Relaxed crystal structures

Tl2CdTe2 (Ibam), relaxed in r2SCAN+rVV10:
{"group": "Ibam", "cell": {"a": 7.253, "b": 13.904, "c": 6.947}, "sites": [["Cd", "4a", 0, 0, 0.25], ["Te", "8j", 0.2154, 0.1193, 0], ["Tl", "8j", 0.1725, 0.3604, 0]]}
